Relaxed crystal structures

In6AlAs7 (R3), relaxed in r2SCAN+rVV10:
{"group": "R3", "cell": {"a": 11.255, "c": 10.426}, "sites": [["Al", "3a", 0, 0, 0], ["In", "9b", 0.4277, 0.1441, 0.0033], ["In", "9b", 0.5723, 0.8558, -0.0047], ["As", "3a", 0, 0, 0.236], ["As", "9b", 0.4417, 0.1512, 0.2558], ["As", "9b", 0.5713, 0.855, 0.2472]]}

In7AlAs8 (P-42m), relaxed in r2SCAN+rVV10:
{"group": "P-42m", "cell": {"a": 6.027, "c": 12.051}, "sites": [["Al", "1a", 0, 0, 0], ["In", "1d", 0.5, 0.5, 0], ["In", "1c", 0, 0, 0.5], ["In", "1b", 0.5, 0.5, 0.5], ["In", "4m", 0, 0.5, 0.2452], ["As", "4n", 0.2382, 0.2382, 0.1173], ["As", "4n", 0.2511, 0.2511, 0.6274]]}

In7AlAs8 (C2), relaxed in r2SCAN+rVV10:
{"group": "C2", "cell": {"a": 13.468, "b": 6.027, "c": 12.054, "beta": 116.57}, "sites": [["Al", "2a", 0, 0, 0], ["In", "2b", 0, 0.0022, 0.5], ["In", "4c", 0.0001, 0.5011, 0.2455], ["In", "4c", 0.2477, 0.5004, 0.121], ["In", "4c", 0.2476, 0.0017, 0.371], ["As", "4c", 0.1188, 0.2342, 0.9407], ["As", "4c", 0.1194, 0.763, 0.1761], ["As", "4c", 0.1259, 0.2556, 0.4381], ["As", "4c", 0.1253, 0.7519, 0.6898]]}

In7AlAs8 (P213), relaxed in r2SCAN+rVV10:
{"group": "P2_13", "cell": {"a": 12.052}, "sites": [["Al", "4a", 0.1253, 0.1253, 0.1253], ["In", "4a", 0.6249, 0.6249, 0.6249], ["In", "12b", 0.1229, 0.3748, 0.3727], ["In", "12b", 0.127, 0.1225, 0.6248], ["As", "4a", 0.2437, 0.2437, 0.2437], ["As", "4a", 0.7501, 0.7501, 0.7501], ["As", "12b", 0.2442, 0.0081, 0.0062], ["As", "12b", 0.7495, -0.0016, 0]]}

In6AlAs7 (Cm), relaxed in r2SCAN+rVV10:
{"group": "Cm", "cell": {"a": 18.555, "b": 4.255, "c": 10.424, "beta": 112.01}, "sites": [["Al", "2a", 0.0033, 0, 0.9983], ["In", "2a", 0.1442, 0, 0.4262], ["In", "2a", 0.293, 0, 0.8565], ["In", "2a", 0.4313, 0, 0.2763], ["In", "2a", 0.5758, 0, 0.7205], ["In", "2a", 0.7133, 0, 0.1404], ["In", "2a", 0.8635, 0, 0.5712], ["As", "2a", 0.0029, 0, 0.234], ["As", "2a", 0.1478, 0, 0.6809], ["As", "2a", 0.2858, 0, 0.1031], ["As", "2a", 0.4346, 0, 0.5304], ["As", "2a", 0.5663, 0, 0.9675], ["As", "2a", 0.7185, 0, 0.3955], ["As", "2a", 0.869, 0, 0.8277]]}

In7AlAs8 (P21212), relaxed in r2SCAN+rVV10:
{"group": "P2_12_12", "cell": {"a": 6.023, "b": 12.052, "c": 12.057}, "sites": [["Al", "2a", 0, 0, 0.1244], ["In", "2a", 0, 0, 0.625], ["In", "2b", 0, 0.5, 0.1204], ["In", "2b", 0, 0.5, 0.6296], ["In", "4c", 0.4999, 0.2479, 0.1227], ["In", "4c", 0.5, 0.2523, 0.6275], ["As", "4c", 0.2372, 0.119, 0.2417], ["As", "4c", 0.2343, 0.8807, 0.0063], ["As", "4c", 0.25, 0.1255, 0.7518], ["As", "4c", 0.2534, 0.8744, 0.4999]]}

In8AlAs9 (Cmc21), relaxed in r2SCAN+rVV10:
{"group": "Cmc2_1", "cell": {"a": 12.765, "b": 22.115, "c": 6.997}, "sites": [["Al", "4a", 0, 0.7778, -0.0009], ["In", "4a", 0, 0.1132, 0], ["In", "4a", 0, 0.4442, 0], ["In", "8b", 0.3341, 0.1128, -0.0008], ["In", "8b", 0.3352, 0.4431, 0.0007], ["In", "8b", 0.3336, 0.7766, 0], ["As", "4a", 0, 0.7773, 0.3528], ["As", "4a", 0, 0.1175, 0.3778], ["As", "4a", 0, 0.4444, 0.3748], ["As", "8b", 0.333, 0.1117, 0.3753], ["As", "8b", 0.3338, 0.4445, 0.377], ["As", "8b", 0.3419, 0.7742, 0.3786]]}
